Relaxed point defects in AgInSeS (I212121)

Each is one defect in a periodic cell, named by the atoms that it adds and removes. Nearby atoms may have rearranged, and its site needn't be the most stable one. Unless it was free, the lattice is the bulk crystal's, which may come from another functional.

In in place of one S atom (Ag12In13S11Se12, charge +2, atomic moments summing to 0.6 μB), relaxed in r2SCAN+rVV10:
48
Lattice="-2.9377 -9.122 -5.7722 2.9377 -9.122 5.7722 -11.7509 0 0" pbc="T T T"
Ag -2.97 -7.541 -4.577
Ag -8.809 -7.71 -4.431
In -11.832 -10.678 -4.343
In -5.933 -10.651 -4.278
Se -1.743 -12.205 -3.092
Se -13.217 -6.055 -2.97
Se -7.425 -12.296 -2.871
Se -4.375 -9.12 -2.914
Se -10.318 -9.248 -2.776
Se -7.45 -6.118 -2.8
In -12.067 -13.67 -1.556
In -5.843 -13.781 -1.421
Ag -8.427 -10.402 -1.438
In -11.8 -7.587 -1.441
In -5.845 -7.612 -1.444
Ag -3.042 -10.73 -1.291
Ag -2.859 -4.689 -1.167
Ag -8.672 -4.63 -0.931
S -1.624 -8.996 -0.109
S -1.586 -15.159 -0.037
S -4.426 -12.337 0.014
In -10.304 -11.871 0.016
S -10.307 -6.261 0.028
S -4.427 -6.197 0.021
S -1.577 -2.873 -0.046
S -10.302 -0.082 0.03
S -4.43 -0.126 0.02
S -7.279 -15.154 0.078
S -7.229 -8.99 0.143
S -7.277 -2.875 0.087
Ag -0.19 -4.623 0.988
Ag -6.007 -4.7 1.207
Ag -5.815 -10.731 1.312
In -3.017 -13.774 1.462
Ag -0.411 -10.384 1.479
In -8.802 -7.587 1.483
In -3.013 -7.62 1.48
In -8.538 -13.655 1.6
Se -10.27 -9.254 2.826
Se -1.411 -6.129 2.843
Se -1.426 -12.288 2.901
Se -4.48 -9.131 2.948
Se -7.381 -6.066 3.021
Se -7.098 -12.203 3.134
In -2.92 -10.655 4.318
In -8.757 -10.683 4.396
Ag -0.04 -7.726 4.459
Ag -5.873 -7.563 4.619

In in place of one Se atom (Ag12In13S12Se11, charge +1), loosely relaxed in r2SCAN+rVV10:
48
Lattice="-2.9377 -9.122 -5.7722 2.9377 -9.122 5.7722 -11.7509 0 0" pbc="T T T"
Ag -2.694 -7.503 -4.648
In -11.433 -10.85 -4.531
In -5.811 -10.682 -4.345
In -9.939 -9.076 -2.953
Se -4.344 -9.061 -2.993
Se -7.44 -12.114 -2.899
Se -7.458 -6.069 -2.872
Se -13.104 -11.916 -2.773
Se -1.467 -6.109 -2.777
In -11.823 -13.702 -1.461
In -5.873 -7.615 -1.499
In -5.989 -13.721 -1.431
In -11.589 -7.528 -1.26
Ag -9.237 -4.64 -1.299
Ag -3.14 -4.565 -1.268
Ag -3.113 -10.543 -1.16
Ag -8.654 -10.783 -0.964
S -7.336 -3.246 -0.318
S -1.533 -3.011 -0.06
S -7.389 -15.191 0.032
S -1.494 -15.174 -0.027
S -10.295 -12.353 0.02
S -4.462 -12.32 -0.028
S -1.445 -9.026 0.003
S -7.408 -8.928 -0.008
S -4.403 -6.295 -0.006
S -4.489 -0.307 -0.037
S -10.276 -0.319 0.096
S -10.374 -6.068 0.328
Ag -5.477 -16.57 0.946
Ag -5.742 -10.49 1.143
Ag -5.761 -4.543 1.131
Ag 0.164 -10.542 1.187
In -2.949 -13.722 1.385
Ag 0.074 -4.212 1.439
In -8.82 -13.735 1.504
In -2.89 -7.639 1.46
In -8.816 -7.543 1.577
Se -1.402 -12.158 2.729
Se -7.308 -12.071 2.763
Se -7.239 -6.004 2.904
Se -1.464 -5.983 2.856
Se 1.4 -9.065 2.997
Se -4.489 -9.029 2.956
In -3.024 -10.766 4.164
In -8.838 -10.687 4.335
Ag -0.27 -7.582 4.602
Ag -6.178 -7.62 4.686

In in place of one Se atom (Ag12In13S12Se11, charge +3), loosely relaxed in r2SCAN+rVV10:
48
Lattice="-2.9377 -9.122 -5.7722 2.9377 -9.122 5.7722 -11.7509 0 0" pbc="T T T"
Ag -2.8 -7.613 -4.714
In -5.812 -10.722 -4.377
Se -4.362 -9.071 -3.019
Se -7.408 -12.161 -2.926
Se -1.514 -6.12 -2.949
Se -7.433 -5.994 -2.755
Se -1.497 -11.941 -2.589
In -9.289 -8.531 -2.333
In -5.921 -13.757 -1.511
In -5.758 -7.555 -1.49
In -11.778 -13.734 -1.416
In -11.944 -7.502 -1.283
Ag -3.002 -4.565 -1.299
Ag -3.351 -10.456 -1.055
Ag -9.045 -4.331 -1.15
Ag -8.504 -10.961 -0.907
S -7.475 -8.849 -0.109
S -1.446 -3.025 -0.057
S -10.329 -0.266 -0.113
S -7.298 -15.213 -0.009
S -1.513 -15.17 -0.013
S -4.501 -12.369 -0.008
S -1.466 -9.137 0.009
S -4.285 -6.277 -0.013
S -10.318 -6.156 0.036
S -4.485 -0.274 -0.002
S -10.268 -12.377 0.053
S -7.216 -3.041 0.059
Ag -5.394 -16.516 1.011
Ag -5.854 -10.513 1.011
In -9.276 -2.168 0.983
Ag 0.1 -10.689 1.237
Ag -5.705 -4.702 1.206
Ag 0.288 -4.274 1.315
In -8.711 -13.761 1.445
In -2.934 -13.691 1.38
In -2.855 -7.667 1.491
In -8.903 -7.545 1.576
Se -1.461 -12.175 2.846
Se -7.311 -12.049 2.764
Se -4.532 -9.088 2.848
Se -1.374 -5.984 2.766
Se 1.249 -9.025 2.93
Se -7.29 -6.058 2.892
In -8.983 -10.656 4.179
In -3.062 -10.681 4.218
Ag -5.998 -7.613 4.603
Ag -0.328 -7.532 4.64

In in place of one Se atom (Ag12In13S12Se11, charge -1), loosely relaxed in r2SCAN+rVV10:
48
Lattice="-2.9377 -9.122 -5.7722 2.9377 -9.122 5.7722 -11.7509 0 0" pbc="T T T"
Ag -2.649 -7.442 -4.605
In -5.879 -10.69 -4.321
In -11.433 -10.462 -4.331
Se -4.422 -9.024 -3.007
Se -13.188 -11.955 -2.851
In -9.319 -9.11 -2.931
Se -7.449 -5.969 -2.866
Se -7.438 -12.172 -2.837
Se -1.503 -6.08 -2.694
In -11.632 -7.978 -1.588
In -11.845 -13.626 -1.477
In -5.968 -7.614 -1.489
In -5.975 -13.812 -1.436
Ag -3.199 -10.617 -1.265
Ag -3.179 -4.505 -1.206
Ag -9.264 -4.579 -1.116
Ag -8.574 -10.82 -0.783
S -7.448 -3.114 -0.183
S -1.471 -15.13 -0.02
S -4.492 -12.374 -0.026
S -1.619 -9.095 -0.009
S -4.462 -6.287 -0.011
S -1.522 -3.027 0.019
S -10.373 -0.266 0.048
S -7.374 -15.233 0.076
S -10.3 -12.355 0.062
S -10.451 -6.324 0.108
S -7.278 -8.955 0.167
Ag -5.273 -16.533 0.828
Ag 0.101 -10.505 1.138
Ag -5.794 -4.477 1.079
Ag 0.302 -4.355 1.203
Ag -5.655 -10.585 1.278
In -2.922 -13.692 1.407
In -2.944 -7.654 1.449
In -8.848 -13.794 1.545
In -8.843 -7.519 1.518
Se -7.358 -12.103 2.819
Se -1.433 -12.106 2.766
Se -1.455 -5.964 2.752
Se 1.387 -9.059 2.939
Se -7.297 -5.958 2.874
Se -4.507 -8.991 3.036
In -3.086 -10.772 4.239
In -8.916 -10.68 4.343
Ag -0.215 -7.464 4.51
Ag -6.252 -7.529 4.699
S -1.389 -9.443 5.551

In in place of one Se atom (Ag12In13S12Se11, charge -3), loosely relaxed in r2SCAN+rVV10:
48
Lattice="-2.9377 -9.122 -5.7722 2.9377 -9.122 5.7722 -11.7509 0 0" pbc="T T T"
Ag -2.563 -7.545 -4.563
In -5.902 -10.672 -4.346
In -11.347 -10.722 -4.004
In -9.493 -8.889 -3.063
Se -4.409 -9.041 -3.006
Se -7.312 -5.9 -2.912
Se -1.563 -12.174 -2.804
Se -7.457 -12.035 -2.768
Se -1.585 -6.065 -2.618
In -11.659 -7.959 -1.602
In -5.979 -13.744 -1.484
In -5.976 -7.612 -1.512
In -11.825 -13.723 -1.435
Ag -9.202 -4.596 -1.289
Ag -3.164 -10.613 -1.245
Ag -3.245 -4.471 -1.222
Ag -9.171 -10.628 -1.071
S -7.426 -3.161 -0.162
S -7.36 -15.177 0.015
S -4.453 -12.39 0
S -7.366 -9.051 0
S -1.606 -9.106 0.029
S -4.495 -6.284 0.011
S -1.532 -2.978 -0.027
S -1.418 -15.208 0.056
S -10.36 -12.469 0.14
S -10.377 -6.287 0.078
S -10.202 -0.367 0.188
Ag -5.371 -16.546 0.868
Ag 0.272 -10.406 1.117
Ag -5.681 -10.543 1.177
Ag 0.112 -4.453 1.166
Ag -5.713 -4.397 1.172
In -2.783 -13.61 1.406
In -2.996 -7.699 1.447
In -8.749 -7.523 1.43
In -8.851 -13.872 1.581
Se -7.382 -12.071 2.756
Se -1.367 -11.957 2.766
Se -1.493 -6.038 2.753
Se -7.235 -6.004 2.898
Se -4.557 -9.033 3.043
Se 1.497 -8.985 2.957
In -3.088 -10.754 4.308
In -8.806 -10.613 4.399
Ag -0.157 -7.424 4.52
Ag -6.231 -7.59 4.758
S -1.327 -9.414 5.496

In in place of one Se atom (Ag12In13S12Se11, charge +2, atomic moments summing to 0.6 μB), relaxed in r2SCAN+rVV10:
48
Lattice="-2.9377 -9.122 -5.7722 2.9377 -9.122 5.7722 -11.7509 0 0" pbc="T T T"
Ag -2.728 -7.508 -4.651
In -11.608 -10.84 -4.468
In -5.803 -10.69 -4.339
Se -4.345 -9.057 -2.998
Se -7.434 -12.145 -2.923
In -9.817 -9.065 -2.927
Se -1.485 -6.085 -2.819
Se -7.438 -6.039 -2.846
Se -1.416 -11.985 -2.745
In -5.866 -7.617 -1.498
In -11.777 -13.728 -1.44
In -5.968 -13.729 -1.441
In -11.72 -7.502 -1.272
Ag -9.115 -4.587 -1.255
Ag -3.127 -4.558 -1.272
Ag -3.162 -10.55 -1.17
Ag -8.631 -10.819 -0.997
S -7.32 -3.141 -0.184
S -1.515 -3.019 -0.052
S -7.384 -15.187 0.022
S -1.499 -15.166 -0.028
S -10.289 -12.34 0.034
S -4.473 -12.327 -0.018
S -1.452 -9.062 -0.013
S -7.439 -8.933 -0.039
S -4.373 -6.305 -0.022
S -4.51 -0.284 0.014
S -10.278 -0.265 0.065
S -10.343 -6.108 0.226
Ag -5.489 -16.537 0.98
Ag -5.787 -10.498 1.109
Ag -5.738 -4.58 1.093
Ag 0.151 -10.547 1.218
In -2.934 -13.705 1.385
Ag 0.1 -4.294 1.379
In -8.776 -13.71 1.497
In -2.883 -7.648 1.467
In -8.834 -7.568 1.579
Se -7.281 -12.067 2.795
Se -1.412 -12.146 2.764
Se -1.442 -6.003 2.849
Se -4.502 -9.048 2.919
Se -7.243 -6.012 2.864
Se 1.38 -9.063 3.014
In -3.025 -10.727 4.183
In -8.847 -10.69 4.327
Ag -6.13 -7.607 4.632
Ag -0.284 -7.583 4.63

In in place of one Ag atom (Ag11In13S12Se12, charge +2), relaxed in r2SCAN+rVV10:
48
Lattice="-2.9377 -9.122 -5.7722 2.9377 -9.122 5.7722 -11.7509 0 0" pbc="T T T"
Ag -8.552 -7.513 -4.632
In -5.881 -10.768 -4.41
In -2.879 -7.594 -4.415
In -11.679 -10.697 -4.264
Se -10.205 -9.02 -3
Se -4.427 -9.114 -2.909
Se -7.389 -12.062 -2.782
Se -1.528 -12.115 -2.802
Se -7.422 -6.002 -2.812
Se -1.494 -6.032 -2.833
In -11.702 -13.714 -1.529
In -5.915 -13.743 -1.486
In -11.755 -7.723 -1.407
In -5.972 -7.56 -1.378
Ag -9.061 -10.547 -1.19
Ag -9.048 -4.486 -1.158
Ag -3.214 -4.455 -1.159
Ag -3.102 -10.615 -1.137
S -7.331 -15.167 -0.006
S -1.416 -15.192 0.004
S -10.295 -12.359 0.002
S -4.381 -12.422 -0.02
S -7.324 -9.116 -0.013
S -1.494 -9.082 0.016
S -10.269 -6.322 -0.019
S -4.383 -6.285 0.021
S -7.374 -2.983 -0.002
S -1.434 -3.04 -0.022
S -4.411 -0.224 -0.024
S -10.345 -0.133 0.034
Ag -5.62 -10.6 1.146
Ag 0.227 -10.534 1.17
Ag 0.263 -4.51 1.16
Ag -5.626 -4.433 1.162
In -8.712 -13.668 1.386
In -8.743 -7.666 1.436
In -2.906 -13.697 1.514
In -2.894 -7.645 1.502
Se -7.288 -12.072 2.828
Se -1.391 -12.07 2.795
Se -7.242 -6.025 2.756
Se -1.388 -5.997 2.793
Se -4.484 -9.072 2.959
Se 1.388 -8.997 2.958
In -8.936 -10.682 4.252
In -2.999 -10.693 4.299
Ag -6.043 -7.52 4.552
Ag -0.26 -7.509 4.596

In in place of one Ag atom (Ag11In13S12Se12, charge +1, atomic moments summing to 0.7 μB), loosely relaxed in r2SCAN+rVV10:
48
Lattice="-2.9377 -9.122 -5.7722 2.9377 -9.122 5.7722 -11.7509 0 0" pbc="T T T"
Ag -8.553 -7.513 -4.626
In -2.837 -7.589 -4.45
In -5.872 -10.746 -4.363
In -11.657 -10.717 -4.303
Se -10.216 -9.021 -2.999
Se -4.425 -9.099 -2.912
Se -7.411 -12.075 -2.777
Se -1.524 -12.094 -2.825
Se -7.421 -6.003 -2.802
Se -1.466 -5.976 -2.773
In -11.744 -13.705 -1.514
In -5.918 -13.736 -1.482
In -11.749 -7.693 -1.405
In -5.974 -7.605 -1.395
Ag -3.102 -10.605 -1.166
Ag -9.071 -10.545 -1.185
Ag -9.05 -4.488 -1.168
Ag -3.219 -4.456 -1.161
S -7.334 -15.178 -0.013
S -1.466 -15.133 -0.002
S -10.29 -12.372 0.003
S -4.407 -12.39 -0.023
S -7.356 -9.107 0.013
S -1.484 -9.082 0.002
S -10.254 -6.318 0.008
S -4.393 -6.301 0.002
S -7.338 -3.017 -0.023
S -1.453 -3.025 -0.006
S -10.279 -0.217 -0.018
S -4.41 -0.229 -0.014
Ag -5.643 -10.582 1.151
Ag 0.226 -10.543 1.166
Ag -5.615 -4.453 1.164
Ag 0.25 -4.505 1.155
In -8.707 -13.682 1.404
In -2.931 -13.683 1.495
In -8.756 -7.667 1.477
In -2.89 -7.643 1.482
Se -7.268 -12.075 2.809
Se -1.399 -12.071 2.791
Se -7.255 -6.008 2.773
Se -1.396 -6 2.795
Se -4.469 -9.064 2.951
Se 1.382 -9.024 2.979
In -8.909 -10.706 4.262
In -2.991 -10.688 4.298
Ag -6.052 -7.533 4.549
Ag -0.246 -7.512 4.61
